Relaxed structures from a DFT study of Mg on Al's site in Al2O3 (C2/m)

They can include metastable forms and reference structures, such as a clean host or a free molecule. Learned potentials proposed many of the starting structures, and made any amorphous part.

A periodic cell (Al75MgO114, charge -1), relaxed in HSEsol:
190
Lattice="1.3619 11.5756 -5.4215 -10.3569 5.7878 -5.4215 3.1357 7.2347 10.8429" pbc="T T T"
Al -8.34 14.47 -9.239
Al -8.327 17.363 -9.235
O -7.964 11.59 -7.552
O -7.95 14.471 -7.54
O -7.967 17.352 -7.528
Al -5.156 13.024 -7.023
Al -5.152 15.919 -7.033
O -4.208 11.583 -6.747
O -4.215 14.47 -6.739
Al -8.249 10.123 -6.407
Al -8.265 13.02 -6.412
Al -2.389 14.467 -6.407
Al -8.268 15.913 -6.408
O -6.455 10.237 -5.827
O -0.571 11.578 -5.783
O -6.44 13.052 -5.786
O -6.437 15.923 -5.787
O -6.44 18.808 -5.773
O -8.501 8.682 -5.138
O -2.541 10.145 -5.069
O -8.437 11.611 -5.076
O -2.549 13.029 -5.061
O -8.423 14.484 -5.065
O -2.546 15.915 -5.056
Al -6.607 5.791 -4.431
Mg -6.596 8.682 -4.407
Al -0.736 10.132 -4.438
Al -6.605 11.573 -4.435
Al -0.73 13.024 -4.433
Al -6.595 14.475 -4.445
Al -6.599 17.365 -4.438
Al -6.602 20.254 -4.439
O -4.668 8.682 -4.062
O 1.084 10.129 -4.101
O -4.758 11.58 -4.097
O 1.088 13.019 -4.096
O -4.763 14.476 -4.106
O -4.771 17.365 -4.096
Al -3.812 7.228 -3.802
Al -3.811 10.136 -3.802
Al -3.833 13.026 -3.815
Al -3.831 15.92 -3.817
O -6.914 4.312 -3.307
O -1.069 8.684 -3.31
O -1.063 11.578 -3.304
O -6.914 13.052 -3.313
O -1.058 14.471 -3.303
O -6.916 15.921 -3.309
O -6.923 18.809 -3.305
O -6.926 21.697 -3.307
O -6.994 7.106 -3.246
O -6.995 10.259 -3.248
O -3.427 4.335 -2.114
O -3.413 7.22 -2.096
O -3.414 10.146 -2.096
O -3.429 13.03 -2.114
O -3.433 15.919 -2.117
O -3.439 18.811 -2.114
Al -0.664 5.792 -1.609
Al -6.519 7.218 -1.604
Al -0.677 8.686 -1.608
Al -6.52 10.144 -1.606
Al -0.666 11.578 -1.604
Al -6.517 13.019 -1.617
Al -0.66 14.471 -1.604
Al -6.519 15.912 -1.611
Al -0.658 17.367 -1.602
Al -6.52 18.803 -1.609
Al -6.529 21.695 -1.608
O 0.269 4.35 -1.34
O -5.57 5.777 -1.289
O 0.258 7.245 -1.322
O -5.591 8.682 -1.328
O 0.257 10.128 -1.312
O -5.572 11.586 -1.293
O 0.266 13.023 -1.311
O -5.582 14.469 -1.32
O 0.269 15.918 -1.311
O -5.583 17.358 -1.322
O -5.59 20.25 -1.322
Al -3.751 5.782 -0.979
Al -3.762 8.683 -0.994
Al -3.754 11.583 -0.98
Al 2.099 13.021 -0.996
Al -3.756 14.472 -0.987
Al -3.756 17.363 -0.987
Al -3.763 20.257 -0.984
O -1.93 2.894 -0.357
O -1.935 5.786 -0.35
O -7.803 10.128 -0.354
O -7.8 13.021 -0.367
O -1.939 14.473 -0.357
O -1.94 17.365 -0.359
O -1.945 8.685 -0.35
O -1.939 11.583 -0.348
O -3.917 7.237 0.368
O -3.92 10.129 0.369
O 1.937 11.575 0.363
O -3.916 13.028 0.365
O 1.938 14.467 0.357
O -3.916 15.917 0.356
O -3.922 18.806 0.359
O -3.926 21.689 0.359
Al -2.09 4.342 0.993
Al -2.1 7.237 0.993
Al -2.104 10.13 0.994
Al -7.965 11.569 0.983
Al -2.099 13.025 0.996
Al -2.099 15.916 0.996
Al -2.1 18.808 0.993
O -0.273 4.346 1.328
O -0.276 7.236 1.325
O -6.136 8.68 1.317
O -0.277 10.13 1.324
O -6.141 11.569 1.315
O -0.271 13.022 1.321
O -6.134 14.469 1.304
O -0.271 15.916 1.318
O -6.136 17.36 1.304
O -0.269 18.81 1.318
O -6.141 20.26 1.306
Al 0.673 2.894 1.587
Al 0.671 5.789 1.607
Al -5.199 7.236 1.608
Al 0.659 8.682 1.604
Al -5.204 10.127 1.608
Al 0.66 11.575 1.607
Al -5.209 13.019 1.599
Al 0.662 14.469 1.606
Al -5.199 15.915 1.599
Al 0.661 17.362 1.609
Al -5.211 18.811 1.599
O -2.424 5.79 2.122
O -2.424 8.684 2.123
O -2.422 11.577 2.123
O -2.411 14.469 2.118
O -2.411 17.365 2.116
O -2.418 20.251 2.119
O 1.045 2.893 3.301
O 1.032 5.799 3.314
O 1.056 8.684 3.305
O -4.807 10.121 3.306
O 1.066 11.574 3.304
O -4.826 13.006 3.292
O 1.062 14.472 3.304
O -4.782 15.916 3.284
O 1.064 17.36 3.305
O 1.073 20.256 3.305
Al -2.025 8.686 3.821
Al -2.025 11.579 3.825
Al -2.031 14.461 3.827
Al -2.03 17.376 3.825
O -1.093 7.241 4.111
O -1.087 10.131 4.105
O -6.958 11.561 4.099
O -1.075 13.017 4.097
O -6.949 14.459 4.08
O -1.099 15.918 4.107
Al 0.739 4.34 4.425
Al 0.735 7.237 4.435
Al 0.739 10.129 4.433
Al -5.127 11.576 4.435
Al 0.742 13.023 4.433
Al -5.112 14.474 4.437
Al 0.727 15.917 4.44
Al 0.745 18.81 4.435
O -3.319 14.362 5.018
O -3.305 8.675 5.065
O 2.557 10.124 5.057
O -3.306 11.546 5.062
O 2.56 13.014 5.057
O 2.554 15.913 5.061
O 0.577 5.788 5.784
O 0.581 8.679 5.78
O 0.581 11.568 5.781
O -5.301 12.987 5.769
O 0.591 14.453 5.773
Al 2.398 8.678 6.407
Al -3.462 10.123 6.408
Al 2.396 11.572 6.409
Al 2.394 14.47 6.404
O -1.629 10.122 6.739
O -1.624 13.019 6.747
Al -0.695 8.678 7.031
Al -0.7 11.572 7.03
O 2.074 7.228 7.531
O 2.078 10.125 7.535
O 2.074 13.024 7.532
Al 2.479 7.228 9.231
Al 2.488 10.127 9.238
